Relaxed structures: β-Al1.25In0.25Ga0.5O3/β-Al0.5Ga1.5O3 on β-Al1.5Ga0.5O3(−201)

Each layer is strained to the substrate's lattice, and an alloy is one ordered cell. In a superlattice, the layers' middles were held while the interfaces relaxed.

A superlattice of the two layers (Al21Ga24In3O72), relaxed in r2SCAN:
120
Lattice="14.3252 0 0 0 2.942 0 5.844 0 28.3017" pbc="T T T"
Al 4.883 0 0.007
O 3.204 0 0.953
O 12.667 0 1.042
O 5.524 1.471 0.98
O 10.308 1.471 0.979
O 8.015 0 1.19
O 0.888 1.471 1.253
Ga 14.311 0 1.848
Ga 7.148 1.471 1.833
Ga 3.361 0 2.804
Ga 10.536 1.471 2.843
O 9.655 0 3.477
O 2.522 1.471 3.482
O 5.007 0 3.611
O 14.417 0 3.717
O 7.369 1.471 3.694
O 12.139 1.471 3.727
Al 8.277 0 4.707
Al 12.76 0 4.714
Ga 1.072 1.471 4.743
Ga 5.629 1.471 4.675
O 6.616 0 5.704
O 8.886 1.471 5.704
O 13.665 1.471 5.735
O 1.691 0 5.811
O 11.377 0 5.938
O 4.2 1.471 5.965
Ga 3.331 0 6.601
Ga 10.5 1.471 6.563
Ga 6.739 0 7.553
Ga 13.895 1.471 7.591
O 13.018 0 8.216
O 5.87 1.471 8.189
O 8.378 0 8.344
O 10.73 1.471 8.42
O 3.454 0 8.45
O 15.509 1.471 8.451
Al 11.616 0 9.409
Al 16.118 0 9.448
Ga 4.432 1.471 9.434
Ga 8.998 1.471 9.411
O 9.959 0 10.428
O 2.707 1.471 10.405
O 12.215 1.471 10.405
O 5.028 0 10.556
O 14.743 0 10.669
O 7.532 1.471 10.657
Ga 13.826 1.471 11.231
Ga 6.692 0 11.33
Ga 3.12 1.471 12.208
Ga 10.043 0 12.283
O 16.59 0 12.836
O 9.165 1.471 12.902
O 4.683 1.471 13.139
O 13.885 1.471 13.076
O 6.921 0 13.17
O 11.615 0 13.173
Al 5.267 0 14.137
In 14.993 0 14.152
Al 7.833 1.471 14.155
Ga 12.21 1.471 14.246
O 6.179 1.471 15.098
O 8.438 0 15.179
O 13.133 0 15.314
O 3.867 0 15.361
O 10.737 1.471 15.477
O 15.618 1.471 15.459
Al 9.983 0 16.04
Ga 17.325 1.471 16.015
Ga 6.47 1.471 16.922
Al 13.395 0 17.097
O 5.589 0 17.529
O 12.588 1.471 17.619
O 10.274 0 17.817
O 8.048 1.471 17.814
O 17.211 1.471 17.852
O 14.897 0 17.998
Al 8.648 0 18.824
Al 11.203 1.471 18.808
In 4.019 0 18.907
Al 15.544 1.471 18.951
O 9.548 1.471 19.768
O 11.813 0 19.853
O 7.233 0 20.032
O 16.451 0 19.996
O 4.676 1.471 20.186
O 14.146 1.471 20.174
Al 13.37 0 20.716
Ga 6.393 1.471 20.721
Ga 9.834 1.471 21.602
Al 16.741 0 21.783
O 8.94 0 22.208
O 15.952 1.471 22.333
O 13.633 0 22.516
O 11.395 1.471 22.527
O 6.256 1.471 22.559
O 18.25 0 22.699
Al 12.011 0 23.522
Al 14.57 1.471 23.548
In 7.402 0 23.635
Al 18.899 1.471 23.65
O 15.194 0 24.548
O 12.903 1.471 24.535
O 5.507 0 24.707
O 10.595 0 24.731
O 8.077 1.471 24.914
O 17.527 1.471 24.912
Al 16.726 0 25.424
Ga 9.798 1.471 25.471
Ga 13.017 1.471 26.417
Al 5.829 0 26.487
O 12.098 0 27.028
O 19.372 1.471 27.048
O 16.879 0 27.232
O 7.388 0 27.336
O 9.802 1.471 27.323
O 14.617 1.471 27.286
Al 15.254 0 28.279
Al 8.078 1.471 28.259
Ga 17.882 1.471 28.259
